Relaxed surfaces of TiO2 (Pbcn)

Miller indices refer to the conventional cell with roughly a = 4.5 Å, b = 5.5 Å, c = 4.9 Å. A slab's termination, or an adsorbate's site, needn't be the most stable one. Unless it was free, the lattice is the bulk crystal's, which may come from another functional.

A (111) slab with OH added as an adsorbate (1 H, 25 O and 12 Ti atoms, net moment 1 μB), relaxed in r2SCAN with the first 18 atoms held:
38
Lattice="6.6791 0 0 3.0934 6.4412 0 0 0 22.8411" pbc="T T F"
O 5.278 0.866 6.185
O 2.737 0.619 6.528
O 3.712 5.285 6.537
O 7.42 4.833 7.032
Ti 5.462 5.392 7.121
Ti 4.01 1.809 7.198
O 5.445 3.286 7.19
Ti 8.942 6.039 7.296
Ti 7.218 3.033 7.761
O 2.498 2.945 7.94
O 7.109 1.119 8.164
O 4.482 0.859 8.638
O 5.317 5.57 8.957
O 2.696 5.354 9.225
O 7.189 3.559 9.492
Ti 0.913 0.348 9.762
Ti 2.558 3.638 9.799
O 4.359 3.188 10.075
O 2.336 1.509 10.266
Ti 4.275 1.073 10.523
Ti 5.788 4.338 10.561
O 6.135 1.13 10.857
O 7.069 5.784 11.148
O 4.443 5.55 11.403
O 2.149 3.843 11.681
O 6.269 3.572 12.17
O 4.13 1.779 12.414
Ti 6.007 1.779 12.96
Ti 2.601 2.75 13.015
Ti 7.512 5.11 12.975
O 1.252 1.345 13.152
Ti 4.269 5.823 13.163
O 8.986 6.282 13.271
O 6.016 5.722 13.787
O 3.737 4.086 13.886
O 8.236 3.832 14.181
O 5.707 2.367 14.619
H 5.155 3.128 14.856

A (111) slab with OH added as an adsorbate (1 H, 25 O and 12 Ti atoms, net moment 1 μB), relaxed in r2SCAN with the first 18 atoms held:
38
Lattice="6.6791 0 0 3.0934 6.4412 0 0 0 22.8411" pbc="T T F"
O 5.278 0.866 6.185
O 2.737 0.619 6.528
O 3.712 5.285 6.537
O 7.42 4.833 7.032
Ti 5.462 5.392 7.121
Ti 4.01 1.809 7.198
O 5.445 3.286 7.19
Ti 8.942 6.039 7.296
Ti 7.218 3.033 7.761
O 2.498 2.945 7.94
O 7.109 1.119 8.164
O 4.482 0.859 8.638
O 5.317 5.57 8.957
O 2.696 5.354 9.225
O 7.189 3.559 9.492
Ti 0.913 0.348 9.762
Ti 2.558 3.638 9.799
O 4.359 3.188 10.075
O 2.303 1.545 10.264
Ti 4.108 1.096 10.566
Ti 5.795 4.393 10.577
O 6.161 1.139 10.851
O 7.054 5.803 11.111
O 4.437 5.571 11.362
O 2.154 3.798 11.779
O 6.344 3.569 12.155
O 4.191 1.776 12.384
Ti 6.107 1.653 12.587
Ti 7.553 5.02 13.09
O 1.206 1.393 13.176
Ti 4.319 5.795 13.191
O 9.012 6.288 13.289
Ti 2.757 2.675 13.667
O 3.913 4.136 13.736
O 6.07 5.816 13.796
O 8.059 3.822 14.278
H 3.329 0.798 15.034
O 3.331 1.768 15.093

A (111) slab with OH added as an adsorbate (1 H, 25 O and 12 Ti atoms, net moment 1 μB), relaxed in HSE06+D4 with the first 18 atoms held:
38
Lattice="6.6791 0 0 3.0934 6.4412 0 0 0 22.8411" pbc="T T F"
O 5.278 0.866 6.185
O 2.737 0.619 6.528
O 3.712 5.285 6.537
O 7.42 4.833 7.032
Ti 5.462 5.392 7.121
Ti 4.01 1.809 7.198
O 5.445 3.286 7.19
Ti 8.942 6.039 7.296
Ti 7.218 3.033 7.761
O 2.498 2.945 7.94
O 7.109 1.119 8.164
O 4.482 0.859 8.638
O 5.317 5.57 8.957
O 2.696 5.354 9.225
O 7.189 3.559 9.492
Ti 0.913 0.348 9.762
Ti 2.558 3.638 9.799
O 4.359 3.188 10.075
O 2.334 1.507 10.252
Ti 4.262 1.056 10.505
Ti 5.784 4.327 10.537
O 6.121 1.122 10.836
O 7.061 5.781 11.125
O 4.447 5.554 11.373
O 2.144 3.839 11.652
O 6.267 3.566 12.129
O 4.123 1.778 12.376
Ti 5.985 1.762 12.899
Ti 7.519 5.09 12.935
Ti 2.58 2.745 12.975
O 1.248 1.34 13.093
Ti 4.283 5.855 13.112
O 8.996 6.274 13.214
O 6.012 5.705 13.724
O 3.747 4.081 13.841
O 8.255 3.829 14.104
O 5.698 2.323 14.555
H 5.193 3.082 14.868

A (111) slab (24 O and 12 Ti atoms), relaxed in HSE06+D4 with the first 18 atoms held:
36
Lattice="6.6791 0 0 3.0934 6.4412 0 0 0 22.8411" pbc="T T F"
O 5.278 0.866 6.185
O 2.737 0.619 6.528
O 3.712 5.285 6.537
O 7.42 4.833 7.032
Ti 5.462 5.392 7.121
Ti 4.01 1.809 7.198
O 5.445 3.286 7.19
Ti 8.942 6.039 7.296
Ti 7.218 3.033 7.761
O 2.498 2.945 7.94
O 7.109 1.119 8.164
O 4.482 0.859 8.638
O 5.317 5.57 8.957
O 2.696 5.354 9.225
O 7.189 3.559 9.492
Ti 0.913 0.348 9.762
Ti 2.558 3.638 9.799
O 4.359 3.188 10.075
O 2.323 1.529 10.248
Ti 4.111 1.073 10.523
Ti 5.758 4.363 10.548
O 6.161 1.155 10.825
O 7.063 5.809 11.093
O 4.454 5.592 11.352
O 2.189 3.857 11.668
O 6.249 3.597 12.13
O 4.181 1.777 12.367
Ti 6.133 1.689 12.537
Ti 7.5 5.125 12.996
O 1.218 1.432 13.103
Ti 2.661 2.918 13.099
Ti 4.299 5.775 13.171
O 9.023 6.33 13.249
O 3.921 4.113 13.745
O 6.047 5.86 13.74
O 8.075 3.856 14.09
